Relaxed point defects in Zr2Sn (P63/mmc)

Each is one defect in a periodic cell, named by the atoms that it adds and removes. Nearby atoms may have rearranged, and its site needn't be the most stable one. Unless it was free, the lattice is the bulk crystal's, which may come from another functional.

One interstitial O atom (OSn6Zr12, net moment 0.6 μB), relaxed in r2SCAN with the lattice free:
19
Lattice="0.0011 -0.001 6.1213 7.8548 3.0537 -0.0009 -1.2521 8.2718 0.0016" pbc="T T T"
Zr 2.282 3.876 0.071
Zr 3.176 1.375 1.536
Sn 0.239 2.246 1.537
Zr 5.186 4.756 1.536
Sn 1.474 6.526 1.537
O 5.035 6.843 1.537
Zr 6.902 7.916 1.537
Sn 4.73 10.16 1.537
Zr 2.282 3.875 3.003
Zr 3.835 7.642 3.091
Zr -0.811 8.037 3.114
Sn 2.746 1.097 4.597
Zr 5.351 2.459 4.597
Zr -0.391 2.616 4.598
Sn 4.451 5.164 4.597
Zr 1.283 6.135 4.598
Sn 6.3 8.529 4.597
Zr 3.835 7.642 6.105
Zr -0.81 8.036 6.083
